Relaxed structures from a DFT study of the aqueous cleavage of the Si-O bond of Si(OPO(OH)2)(OSiH3)2-OSiH3 (a cluster model of SiO2) by F⁻; 3 further explicit waters

They can include metastable forms and fragments. Learned potentials proposed many of the starting structures.

The reactants' complex (1 F, 17 H, 10 O, 1 P and 4 Si atoms, charge -1, singlet), relaxed in B3LYP-D4 in a continuum of water:
33
pbc="F F F"
O 2.413 0.561 -0.905
P 2.238 -0.454 0.294
O 2.786 -1.821 -0.07
O 2.792 0.171 1.53
O 0.655 -0.654 0.432
Si -0.762 0.145 0.31
O -1.268 0.596 1.772
Si -1.198 0.405 3.411
O -1.824 -0.907 -0.332
Si -3.343 -1.499 -0.003
O -0.634 1.411 -0.666
Si -0.026 2.859 -1.161
F 1.519 -3.568 -1.064
O 1.649 2.36 2.709
O 1.444 -0.236 -3.179
O -0.338 -2.168 -2.502
H 2.054 0.244 -1.803
H 0.973 0.499 -3.602
H -2.361 -0.414 3.829
H -1.278 1.739 4.043
H 0.056 -0.283 3.789
H -4.326 -0.392 -0.053
H -3.349 -2.118 1.342
H -3.642 -2.506 -1.042
H 0.666 2.679 -2.456
H -1.161 3.795 -1.328
H 0.911 3.392 -0.145
H 1.169 2.834 2.015
H 2.068 -2.79 -0.623
H 2.038 1.577 2.251
H 0.746 -0.914 -2.972
H -0.937 -1.796 -1.829
H 0.271 -2.747 -1.995

The products' complex (1 F, 17 H, 10 O, 1 P and 4 Si atoms, charge -1, singlet), relaxed in B3LYP-D4 in a continuum of water:
33
pbc="F F F"
O 2.255 -2.765 1.858
P 1.881 -1.704 0.881
O 1.453 -2.398 -0.481
O 2.856 -0.578 0.632
O 0.527 -0.972 1.385
Si -1.085 -1.078 1.453
O -1.758 -1.594 0.107
Si -2.204 -2.217 -1.347
O -1.695 0.333 1.917
Si -1.652 1.639 2.931
O -0.318 1.184 -1.022
Si -1.75 1.997 -1.098
F -1.434 -2.152 2.598
O 1.061 -0.713 -2.428
O 1.735 1.883 0.477
O 3.647 0.095 -1.887
H 1.278 -1.758 -1.252
H 2.167 0.998 0.605
H -1.88 -1.254 -2.42
H -3.664 -2.459 -1.313
H -1.485 -3.491 -1.572
H -2.884 2.423 2.706
H -0.456 2.458 2.627
H -1.592 1.165 4.334
H -1.867 2.944 0.04
H -2.869 1.028 -1.057
H -1.84 2.763 -2.368
H 1.97 -0.33 -2.412
H 0.495 -0.023 -2.008
H 0.423 1.498 -0.422
H 1.456 2.162 1.362
H 3.8 1.052 -1.876
H 3.427 -0.139 -0.951

An intermediate (1 F, 17 H, 10 O, 1 P and 4 Si atoms, charge -1, singlet), relaxed in B3LYP-D4 in a continuum of water:
33
pbc="F F F"
O 2.148 -0.568 2.638
P 2.197 -0.438 1.16
O 3.162 -1.541 0.564
O 2.798 0.971 0.764
O 0.867 -0.611 0.39
Si -0.809 -0.106 0.691
O -0.314 1.404 1.168
Si -1.081 2.785 1.625
O -1.014 -1.309 1.814
Si -2.254 -1.768 2.793
O -1.154 -0.414 -0.921
Si -2.615 -0.407 -1.71
F -2.491 0.382 0.914
O 2.148 1.945 -1.562
O 0.969 -0.252 -2.652
O 3.168 -1.721 -2.04
H 3.169 -1.617 -0.447
H 2.538 1.337 -0.145
H -1.885 2.585 2.855
H -1.953 3.307 0.545
H -0.022 3.785 1.906
H -3.426 -2.234 2.013
H -2.672 -0.671 3.7
H -1.753 -2.897 3.614
H -2.311 -0.86 -3.09
H -3.571 -1.355 -1.095
H -3.204 0.949 -1.777
H 0.213 -0.387 -2.031
H 1.47 2.63 -1.448
H 1.693 1.207 -2.04
H 0.592 -0.244 -3.545
H 2.348 -1.247 -2.328
H 3.048 -2.64 -2.325
